Relaxed structures from a DFT study of Al on Zr's site in a stack of orthorhombic Hf0.5Zr0.5O2 between TiN(111) electrodes with 5.6 more O per nm²

They can include metastable forms and reference structures, such as a clean host or a free molecule. Learned potentials proposed many of the starting structures, and made any amorphous part.

A periodic cell (AlHf36N60O162Ti80Zr35), relaxed in r2SCAN:
374
Lattice="15.1531 0 0 0 10.5307 0 -0.4786 1.3889 25.1728" pbc="T T T"
Ti 1.737 2.483 0.034
Ti 7.724 2.5 0.018
Ti 10.688 2.489 0.008
Ti 4.699 2.555 0.018
Ti 9.215 5.074 0.032
Ti 12.317 5.21 0.037
Ti 1.716 7.767 0.043
Ti 4.68 7.826 0.014
Ti 7.757 7.786 0.004
Ti 10.767 7.796 0.024
Ti 9.215 10.329 0.039
Ti 3.195 10.352 0.049
Ti 3.233 5.106 0.069
N 12.279 3.436 1.022
N 10.745 0.748 1.109
N 1.692 0.756 1.136
N 4.71 0.773 1.12
N 7.726 0.761 1.132
N 13.801 0.82 1.069
N 0.207 3.424 1.084
N 6.221 3.42 1.115
N 1.676 6.014 1.119
N 7.729 6.028 1.12
N 10.775 5.995 1.079
N 4.716 6.056 1.139
N 13.806 6.063 1.134
N 0.153 8.688 1.073
N 6.226 8.68 1.109
N 12.302 8.701 1.087
N 3.213 3.384 1.168
N 9.217 3.355 1.168
N 3.2 8.646 1.171
N 9.25 8.621 1.157
Ti 0.148 1.642 2.294
Ti 3.187 1.648 2.311
Ti 9.253 1.631 2.309
Ti 6.223 1.657 2.305
Ti 12.309 1.672 2.269
Ti 1.69 4.279 2.304
Ti 4.725 4.273 2.331
Ti 7.719 4.264 2.326
Ti 10.752 4.258 2.286
Ti 13.82 4.296 2.264
Ti 0.144 6.92 2.304
Ti 3.213 6.924 2.322
Ti 6.224 6.919 2.304
Ti 9.259 6.905 2.303
Ti 12.303 6.932 2.301
Ti 4.712 9.533 2.321
Ti 7.733 9.532 2.323
Ti 10.758 9.541 2.291
Ti 1.696 9.553 2.303
Ti 13.802 9.581 2.273
N 1.673 2.528 3.549
N 10.775 2.522 3.539
N 13.806 2.539 3.525
N 0.162 5.164 3.538
N 12.29 5.164 3.526
N 1.668 7.794 3.542
N 10.781 7.786 3.545
N 13.806 7.806 3.532
N 0.161 10.436 3.541
N 12.295 10.441 3.523
N 4.714 2.516 3.567
N 7.738 2.507 3.573
N 6.224 5.144 3.568
N 9.249 5.139 3.557
N 3.197 5.16 3.56
N 4.718 7.787 3.572
N 7.744 7.772 3.569
N 3.199 10.427 3.56
N 6.224 10.406 3.562
N 9.248 10.404 3.561
Ti 7.725 0.743 4.813
Ti 1.669 0.788 4.802
Ti 4.725 0.762 4.804
Ti 10.77 0.769 4.785
Ti 13.81 0.776 4.798
Ti 0.157 3.407 4.785
Ti 3.189 3.402 4.814
Ti 6.234 3.364 4.835
Ti 9.262 3.4 4.807
Ti 12.3 3.414 4.769
Ti 1.671 6.048 4.794
Ti 4.724 6.027 4.805
Ti 7.724 6.011 4.814
Ti 10.764 6.028 4.792
Ti 13.806 6.027 4.799
Ti 6.24 8.626 4.832
Ti 0.155 8.683 4.78
Ti 3.184 8.669 4.806
Ti 9.266 8.661 4.804
Ti 12.306 8.681 4.768
N 10.772 4.305 5.949
N 10.773 9.571 5.939
N 0.17 1.647 6.012
N 6.219 1.603 6.017
N 9.27 1.629 5.977
N 3.19 1.676 5.966
N 12.3 1.671 5.97
N 7.745 4.222 6.042
N 1.675 4.288 5.965
N 4.7 4.264 5.992
N 13.791 4.293 5.981
N 0.17 6.915 5.986
N 3.195 6.939 5.963
N 6.216 6.866 6.022
N 9.272 6.895 5.981
N 12.29 6.935 5.96
N 4.704 9.53 5.984
N 7.751 9.487 6.04
N 1.678 9.566 5.964
N 13.801 9.568 5.986
Ti 10.795 2.573 7.04
Ti 12.234 5.18 7.05
Ti 10.804 7.849 7.044
Ti 12.222 10.433 7.036
Ti 7.749 2.407 7.116
Ti 1.706 2.549 7.091
Ti 4.689 2.519 7.093
Ti 13.815 2.574 7.075
Ti 0.183 5.147 7.078
Ti 6.212 5.098 7.102
Ti 3.171 5.205 7.052
Ti 9.27 5.166 7.093
Ti 7.749 7.676 7.114
Ti 1.707 7.824 7.066
Ti 4.688 7.8 7.092
Ti 13.807 7.818 7.061
Ti 0.196 10.401 7.096
Ti 6.219 10.369 7.099
Ti 9.277 10.432 7.093
Ti 3.196 10.471 7.057
O 10.771 0.844 8.281
O 3.193 3.479 8.294
O 12.307 3.455 8.342
O 1.655 6.081 8.326
O 10.753 6.132 8.286
O 12.343 8.744 8.319
O 3.211 8.758 8.262
O 4.644 0.673 8.447
O 1.713 0.792 8.439
O 7.61 0.607 8.491
O 6.351 3.231 8.502
O 9.367 3.255 8.519
O 4.588 5.895 8.499
O 7.593 5.86 8.483
O 13.984 6.015 8.52
O 6.373 8.506 8.51
O 9.369 8.512 8.525
O 0.012 8.656 8.49
O 14.057 0.763 8.621
O -0.009 3.374 8.558
Hf 13.481 4.378 9.798
Hf 0.462 7.009 9.811
Hf 13.469 9.637 9.828
Hf 5.823 1.575 9.899
Hf 0.468 1.659 9.88
Hf 8.031 4.191 9.864
Hf 5.809 6.832 9.903
Hf 8.005 9.465 9.852
Hf 10.623 1.949 10.008
Hf 3.27 4.551 10.041
Hf 10.557 7.197 10.026
Hf 3.188 9.815 10.052
O 1.89 8.333 10.545
O 12.064 5.791 10.606
O 12.102 11.088 10.641
O 1.855 3.095 10.673
O 9.225 5.747 10.724
O 4.604 3.136 10.809
O 4.615 8.398 10.752
O 11.955 8.556 10.833
O 9.298 11.072 10.751
O 7.234 2.571 10.901
O 12.025 3.261 10.879
O 6.617 5.183 10.871
O 1.854 5.821 10.87
O 7.214 7.82 10.915
O 6.65 10.487 10.902
O 14.422 8.273 11.021
O 14.518 3.086 11.137
O 1.791 11.016 11.06
O 4.363 0.678 11.185
O 9.483 3.307 11.248
O 14.534 5.722 11.164
O 4.381 5.94 11.241
O 9.403 8.647 11.208
O 14.57 10.927 11.318
Zr 3.05 2.092 12.132
Zr 10.845 4.702 12.09
Zr 13 7.205 12.141
Zr 3.018 7.437 12.059
Zr 10.825 10.025 12.064
Zr 13.027 1.9 12.177
Zr 0.863 4.543 12.203
O 10.643 6.819 12.259
Zr 8.431 1.705 12.408
Zr 5.432 4.367 12.424
Zr 8.433 7.027 12.411
Zr 5.39 9.621 12.408
Al 0.794 10.14 12.467
O 1.529 8.571 13.267
O 6.851 3.144 13.428
O 11.8 3.208 13.418
O 12.369 5.647 13.384
O 7.036 5.787 13.396
O 2.07 5.942 13.423
O 6.845 8.406 13.422
O 11.863 8.551 13.416
O 7.005 11.044 13.434
O 12.25 10.993 13.443
O 1.634 3.101 13.487
O 2.037 11.166 13.476
O 4.291 2.707 13.71
O 4.244 7.961 13.725
O 9.578 10.563 13.675
O 9.627 5.229 13.761
O 14.172 2.482 13.903
O -0.217 5.099 13.944
O 14.144 7.734 13.868
O 14.88 10.417 13.938
O 9.186 2.597 14.083
O 4.673 5.285 14.09
O 9.17 7.887 14.12
O 4.645 10.566 14.089
Hf 10.877 1.626 14.63
Hf 10.905 6.896 14.564
Hf 2.963 9.555 14.61
Hf 5.803 1.657 14.717
Hf 13.229 4.216 14.679
Hf 2.996 4.299 14.668
Hf 8.066 4.275 14.709
Hf 0.679 6.924 14.65
Hf 5.804 6.935 14.702
Hf 13.215 9.512 14.687
Hf 8.051 9.558 14.706
Hf 0.684 1.631 14.768
O 11.822 2.997 15.916
O 12.165 5.638 15.858
O 7.106 5.674 15.947
O 1.725 8.267 15.89
O 11.817 8.257 15.901
O 12.167 10.892 15.94
O 1.719 3.016 15.992
O 6.751 3.041 15.985
O 2.08 5.655 15.96
O 6.756 8.311 15.977
O 2.061 10.906 15.997
O 7.104 10.94 15.97
O 9.805 6.384 16.343
O 9.795 1.108 16.39
O 4.087 3.751 16.408
O -0.303 6.362 16.42
O 4.075 9.019 16.403
O 14.22 8.99 16.442
O 14.828 1.085 16.499
O 4.761 1.168 16.512
O 14.201 3.722 16.471
O 9.108 3.774 16.469
O 4.768 6.435 16.494
O 9.107 9.066 16.477
Zr 8.157 1.987 17.237
Zr 13.153 1.968 17.233
Zr 0.712 4.625 17.247
Zr 10.797 4.63 17.162
Zr 8.185 7.249 17.224
Zr 13.184 7.24 17.18
Zr 3.09 7.267 17.235
Zr 5.71 9.885 17.246
Zr 10.785 9.877 17.225
Zr 3.091 1.994 17.289
Zr 5.727 4.631 17.252
Zr 0.696 9.883 17.287
O 12.164 5.89 18.418
O 11.794 3.257 18.471
O 7.113 5.931 18.509
O 11.825 8.516 18.465
O 1.744 8.559 18.549
O 7.117 11.183 18.525
O 12.156 11.159 18.537
O 1.723 3.303 18.582
O 6.776 3.3 18.563
O 2.06 5.926 18.552
O 6.76 8.559 18.563
O 2.049 11.199 18.588
O 9.759 5.225 18.886
O 14.225 7.87 18.93
O 4.116 2.615 19.031
O 9.162 2.572 18.98
O 14.213 2.56 18.957
O -0.346 5.232 18.963
O 4.696 5.23 18.989
O 4.123 7.878 19.003
O 9.178 7.856 18.956
O -0.327 10.476 19.037
O 4.697 10.503 18.993
O 9.771 10.476 18.978
Hf 13.135 4.302 19.701
Hf 10.861 6.933 19.72
Hf 0.675 1.704 19.818
Hf 5.792 1.696 19.767
Hf 10.812 1.693 19.775
Hf 3.066 4.331 19.835
Hf 8.174 4.329 19.784
Hf 0.669 6.953 19.764
Hf 5.786 6.957 19.757
Hf 3.1 9.578 19.825
Hf 8.135 9.569 19.787
Hf 13.142 9.55 19.76
O 12.147 5.633 20.934
O 11.813 3.006 21.043
O 11.79 8.279 21.02
O 7.077 5.613 21.062
O 7.086 10.887 21.073
O 12.181 10.956 21.139
O 1.677 3.01 21.175
O 6.743 3.016 21.166
O 2.048 5.655 21.16
O 1.665 8.282 21.164
O 6.77 8.251 21.177
O 2.101 10.899 21.168
O 9.685 6.282 21.308
O 9.197 3.654 21.438
O 14.181 3.661 21.354
O 4.712 6.315 21.41
O -0.368 6.364 21.409
O 14.136 8.988 21.428
O 4.734 11.59 21.429
O 9.717 11.557 21.418
O 4.099 3.676 21.543
O 4.11 8.909 21.54
O 9.176 8.92 21.467
O -0.322 11.572 21.524
Zr 8.169 1.956 22.236
Zr 10.797 9.832 22.221
Zr 3.129 1.954 22.252
Zr 13.248 2.071 22.338
Zr 10.826 4.692 22.29
Zr 3.119 7.146 22.289
Zr 8.183 7.139 22.265
Zr 0.58 9.825 22.26
Zr 0.44 4.717 22.363
Zr 5.679 4.702 22.388
Zr 5.672 9.946 22.397
Zr 13.238 7.271 22.515
O 11.681 6.285 23.321
O 14.039 5.485 23.623
O 11.847 3.185 23.738
O 7.033 5.83 23.737
O 11.876 8.811 23.686
O -0.28 3.02 23.828
O 9.576 5.262 23.82
O -0.247 8.386 23.808
O 7.183 11 23.772
O 5.742 3.186 23.892
O 1.443 5.675 23.923
O 4.231 5.694 23.857
O 5.734 8.466 23.913
O 1.23 10.894 23.932
O 4.237 10.936 23.866
O 13.335 11.167 23.884
O 8.672 2.826 24
O 2.743 2.952 23.988
O 8.742 8.168 23.976
O 2.727 8.252 23.974
O 10.236 10.879 23.973
Ti 13.403 3.967 25.095
Ti -0.338 6.61 25.109
Ti 13.318 9.168 25.103
Ti -0.287 11.875 25.148
Ti 5.707 6.569 25.169
Ti 5.736 11.831 25.161
Ti 11.794 11.85 25.161

A periodic cell (AlHf36N60O162Ti80Zr35), relaxed in HSE06:
374
Lattice="15.1531 0 0 0 10.5307 0 -0.4786 1.3889 25.1728" pbc="T T T"
Ti 10.706 2.467 0.046
Ti 4.682 2.635 0.021
Ti 6.22 5.144 0.025
Ti 7.769 7.716 0.047
Ti 10.78 7.78 0.031
Ti 4.656 7.907 0.013
Ti 3.215 10.291 0.045
Ti 6.252 10.414 0.026
Ti 0.133 10.514 0.004
Ti 12.302 10.527 0.002
Ti 7.744 2.408 0.074
Ti 1.808 2.535 0.052
Ti 3.245 5.044 0.07
Ti 9.233 5.072 0.057
Ti 12.325 5.242 0.059
Ti 1.771 7.817 0.056
Ti 9.227 10.331 0.064
N 12.318 3.434 1.033
N 10.754 0.742 1.138
N 1.698 0.75 1.12
N 4.714 0.768 1.108
N 13.784 0.811 1.108
N 0.225 3.42 1.088
N 6.223 3.415 1.126
N 1.684 6.019 1.118
N 7.766 6.014 1.132
N 10.793 6.003 1.097
N 4.729 6.05 1.119
N 0.168 8.684 1.07
N 6.22 8.677 1.121
N 12.332 8.693 1.081
N 7.77 0.739 1.158
N 9.171 3.331 1.171
N 3.237 3.387 1.214
N 13.799 6.066 1.179
N 3.216 8.648 1.211
N 9.213 8.605 1.151
Ti 10.735 4.237 2.216
Ti 13.857 4.339 2.248
Ti 10.752 9.514 2.224
Ti 0.101 1.632 2.275
Ti 9.271 1.611 2.324
Ti 12.359 1.615 2.32
Ti 3.182 1.685 2.292
Ti 6.271 1.654 2.258
Ti 1.758 4.254 2.317
Ti 7.683 4.304 2.314
Ti 0.115 6.92 2.299
Ti 6.277 6.929 2.259
Ti 9.292 6.885 2.297
Ti 3.207 6.959 2.299
Ti 1.767 9.531 2.315
Ti 7.69 9.573 2.317
Ti 13.839 9.631 2.254
Ti 4.679 4.207 2.373
Ti 12.332 6.88 2.363
Ti 4.667 9.477 2.357
N 1.681 2.526 3.536
N 10.782 2.502 3.543
N 13.806 2.545 3.539
N 0.176 5.165 3.527
N 12.3 5.162 3.528
N 1.674 7.793 3.526
N 10.789 7.765 3.545
N 13.806 7.809 3.535
N 0.173 10.432 3.534
N 12.306 10.439 3.528
N 4.721 2.513 3.561
N 7.745 2.505 3.585
N 6.221 5.129 3.557
N 9.247 5.13 3.56
N 3.209 5.162 3.563
N 4.725 7.783 3.562
N 7.749 7.768 3.577
N 3.205 10.428 3.56
N 6.22 10.392 3.555
N 9.248 10.393 3.566
Ti 4.763 0.789 4.736
Ti 12.257 3.455 4.72
Ti 4.769 6.055 4.731
Ti 12.266 8.718 4.719
Ti 10.751 0.738 4.791
Ti 1.652 0.82 4.763
Ti 7.676 0.75 4.848
Ti 0.135 3.347 4.796
Ti 6.268 3.289 4.844
Ti 9.302 3.437 4.771
Ti 7.676 6.025 4.842
Ti 10.743 5.994 4.796
Ti 13.87 6.024 4.841
Ti 1.655 6.077 4.757
Ti 6.267 8.55 4.84
Ti 0.135 8.626 4.788
Ti 9.306 8.696 4.768
Ti 13.873 0.773 4.854
Ti 3.188 3.379 4.896
Ti 3.175 8.647 4.884
N 10.781 9.545 5.84
N 3.203 1.642 5.914
N 10.778 4.277 5.854
N 3.209 6.908 5.91
N 6.175 1.606 5.979
N 9.265 1.609 5.993
N 0.217 1.656 5.995
N 12.298 1.666 5.986
N 7.752 4.227 6.035
N 1.655 4.294 5.974
N 4.725 4.263 5.999
N 13.781 4.294 5.983
N 0.219 6.933 5.96
N 6.174 6.865 5.982
N 9.266 6.876 5.991
N 12.291 6.93 5.98
N 4.728 9.526 5.995
N 7.758 9.489 6.033
N 1.659 9.574 5.967
N 13.789 9.568 5.988
Ti 10.789 2.643 7.04
Ti 13.849 2.573 7.031
Ti 12.154 5.124 7.028
Ti 0.195 5.223 7.026
Ti 3.175 5.265 7.044
Ti 13.852 7.815 7.017
Ti 10.794 7.921 7.044
Ti 12.146 10.378 7.017
Ti 7.705 2.385 7.081
Ti 1.735 2.503 7.082
Ti 4.689 2.454 7.089
Ti 9.357 5.069 7.081
Ti 6.189 5.164 7.063
Ti 4.689 7.724 7.089
Ti 7.706 7.655 7.075
Ti 1.734 7.79 7.058
Ti 9.37 10.33 7.086
Ti 0.218 10.45 7.057
Ti 6.207 10.439 7.055
Ti 3.192 10.532 7.055
O 3.214 8.754 8.223
O 10.773 0.845 8.259
O 3.196 3.476 8.259
O 12.308 3.468 8.316
O 1.672 6.065 8.324
O 10.756 6.13 8.259
O 12.344 8.748 8.293
O 1.733 0.771 8.448
O 7.581 0.571 8.464
O 4.638 0.662 8.451
O 6.379 3.194 8.502
O 9.377 3.27 8.492
O 7.563 5.824 8.462
O 4.579 5.889 8.502
O 14.021 5.982 8.504
O 6.404 8.465 8.511
O 9.381 8.525 8.493
O -0.008 8.632 8.475
O 14.091 0.726 8.613
O -0.046 3.34 8.558
Hf 8.018 4.17 9.847
Hf 13.497 4.355 9.789
Hf 0.467 6.992 9.797
Hf 7.989 9.44 9.834
Hf 13.477 9.615 9.817
Hf 0.469 1.646 9.872
Hf 5.829 1.559 9.894
Hf 5.82 6.813 9.896
Hf 10.627 1.92 10.016
Hf 3.271 4.533 10.039
Hf 10.562 7.169 10.024
Hf 3.187 9.799 10.048
O 1.891 8.322 10.542
O 12.066 5.773 10.608
O 12.105 11.067 10.641
O 1.854 3.09 10.674
O 9.224 5.731 10.719
O 4.616 8.382 10.747
O 4.608 3.125 10.812
O 11.952 8.539 10.822
O 9.294 11.053 10.752
O 7.25 2.539 10.896
O 12.031 3.24 10.868
O 6.613 5.153 10.869
O 1.863 5.813 10.869
O 7.222 7.793 10.917
O 6.639 10.454 10.889
O 14.4 8.223 10.991
O 14.514 3.052 11.133
O 14.548 5.682 11.139
O 1.8 11.017 11.065
O 4.361 0.67 11.182
O 9.492 3.292 11.229
O 4.382 5.927 11.237
O 9.409 8.626 11.182
O 14.575 10.896 11.301
Zr 3.052 2.094 12.131
Zr 10.845 4.691 12.084
Zr 12.988 7.197 12.14
Zr 3.023 7.437 12.055
Zr 10.819 10.015 12.057
Zr 13.023 1.887 12.178
Zr 0.879 4.545 12.205
O 10.646 6.804 12.241
Zr 8.442 1.702 12.404
Zr 5.418 4.366 12.423
Zr 8.44 7.017 12.405
Zr 5.375 9.615 12.398
Al 0.813 10.149 12.474
O 1.541 8.575 13.269
O 6.846 3.153 13.426
O 11.808 3.205 13.406
O 12.355 5.646 13.384
O 7.034 5.795 13.396
O 2.059 5.945 13.419
O 6.837 8.412 13.423
O 11.866 8.541 13.402
O 12.242 10.986 13.438
O 7.013 11.053 13.43
O 1.638 3.105 13.487
O 2.038 11.177 13.483
O 4.297 2.715 13.697
O 9.614 5.234 13.732
O 4.248 7.969 13.709
O 9.573 10.568 13.656
O 14.145 7.737 13.845
O 14.166 2.48 13.894
O -0.223 5.101 13.923
O 14.88 10.423 13.93
O 9.191 2.606 14.062
O 4.668 5.291 14.078
O 9.173 7.894 14.092
O 4.645 10.569 14.073
Hf 10.874 1.626 14.629
Hf 10.897 6.892 14.565
Hf 2.965 9.561 14.613
Hf 5.804 1.658 14.714
Hf 13.228 4.215 14.679
Hf 2.997 4.303 14.672
Hf 8.062 4.277 14.707
Hf 0.671 6.924 14.653
Hf 5.802 6.938 14.702
Hf 13.214 9.507 14.683
Hf 8.047 9.558 14.702
Hf 0.677 1.634 14.773
O 11.831 2.99 15.916
O 12.144 5.628 15.864
O 7.088 5.669 15.949
O 11.831 8.248 15.895
O 1.737 8.258 15.892
O 12.15 10.885 15.94
O 1.729 3.014 15.997
O 6.762 3.036 15.988
O 2.06 5.649 15.965
O 6.766 8.308 15.979
O 2.04 10.9 16.003
O 7.088 10.935 15.971
O 9.783 6.38 16.334
O 9.775 1.106 16.381
O 4.096 3.75 16.404
O 14.824 6.354 16.41
O 4.083 9.018 16.401
O 14.232 8.982 16.431
O 14.808 1.082 16.496
O 4.742 1.167 16.503
O 14.214 3.714 16.462
O 9.119 3.769 16.461
O 4.748 6.434 16.489
O 9.119 9.058 16.468
Zr 8.155 1.998 17.241
Zr 13.152 1.979 17.24
Zr 10.786 4.643 17.171
Zr 13.179 7.249 17.187
Zr 3.088 7.28 17.241
Zr 8.181 7.259 17.23
Zr 5.702 9.899 17.247
Zr 10.774 9.89 17.23
Zr 3.092 2.009 17.294
Zr 0.701 4.637 17.253
Zr 5.719 4.645 17.257
Zr 0.684 9.894 17.294
O 12.149 5.909 18.421
O 11.792 3.275 18.469
O 7.098 5.948 18.502
O 11.817 8.531 18.459
O 7.105 11.202 18.521
O 12.143 11.177 18.534
O 1.719 3.324 18.578
O 6.773 3.317 18.561
O 2.045 5.946 18.555
O 1.736 8.579 18.554
O 6.754 8.576 18.555
O 2.042 11.219 18.586
O 9.744 5.243 18.884
O 14.216 7.89 18.923
O 4.108 2.638 19.027
O 9.155 2.59 18.978
O 14.204 2.581 18.957
O 4.684 5.249 18.98
O -0.357 5.253 18.958
O 4.111 7.9 19
O 9.163 7.87 18.957
O -0.336 10.497 19.03
O 4.69 10.522 18.986
O 9.761 10.494 18.971
Hf 13.124 4.321 19.712
Hf 10.844 6.943 19.738
Hf 0.672 1.722 19.817
Hf 5.783 1.715 19.771
Hf 10.804 1.709 19.782
Hf 8.165 4.341 19.798
Hf 3.052 4.354 19.847
Hf 0.655 6.968 19.776
Hf 5.773 6.972 19.754
Hf 3.094 9.601 19.83
Hf 8.123 9.585 19.79
Hf 13.133 9.562 19.762
O 12.103 5.632 20.936
O 11.817 3.017 21.048
O 11.788 8.3 21.019
O 7.056 5.636 21.058
O 7.069 10.91 21.075
O 12.168 10.973 21.14
O 1.696 3.022 21.161
O 6.751 3.032 21.168
O 2.017 5.684 21.174
O 1.66 8.306 21.183
O 6.764 8.275 21.167
O 2.086 10.918 21.177
O 9.664 6.295 21.337
O 14.185 3.681 21.364
O 4.687 6.334 21.406
O 14.744 6.39 21.412
O 14.141 9.01 21.428
O 4.713 11.613 21.429
O 9.706 11.573 21.427
O 9.198 3.67 21.452
O 4.105 8.928 21.548
O 9.17 8.94 21.471
O -0.326 11.594 21.527
O 4.104 3.7 21.55
Zr 3.124 1.996 22.25
Zr 8.16 1.969 22.244
Zr 10.789 9.859 22.224
Zr 13.248 2.092 22.334
Zr 10.812 4.719 22.315
Zr 3.114 7.183 22.289
Zr 8.155 7.178 22.261
Zr 0.566 9.857 22.269
Zr 5.673 4.741 22.402
Zr 0.388 4.775 22.401
Zr 5.66 9.985 22.412
Zr 13.23 7.33 22.554
O 11.688 6.317 23.344
O 11.923 8.882 23.637
O 11.873 3.198 23.735
O 14.056 5.563 23.654
O 7.02 5.912 23.7
O -0.262 8.418 23.825
O 7.158 11.051 23.754
O -0.298 3.061 23.855
O 5.777 3.266 23.91
O 9.611 5.237 23.875
O 1.472 5.678 23.927
O 4.241 5.704 23.85
O 5.758 8.542 23.927
O 1.248 10.893 23.938
O 4.239 10.941 23.858
O 13.349 11.222 23.881
O 8.682 2.8 24.011
O 2.76 2.945 24.008
O 8.752 8.143 23.98
O 2.745 8.245 23.996
O 10.235 10.864 23.998
Ti 13.395 3.887 25.148
Ti 13.292 9.1 25.128
Ti -0.346 6.636 25.155
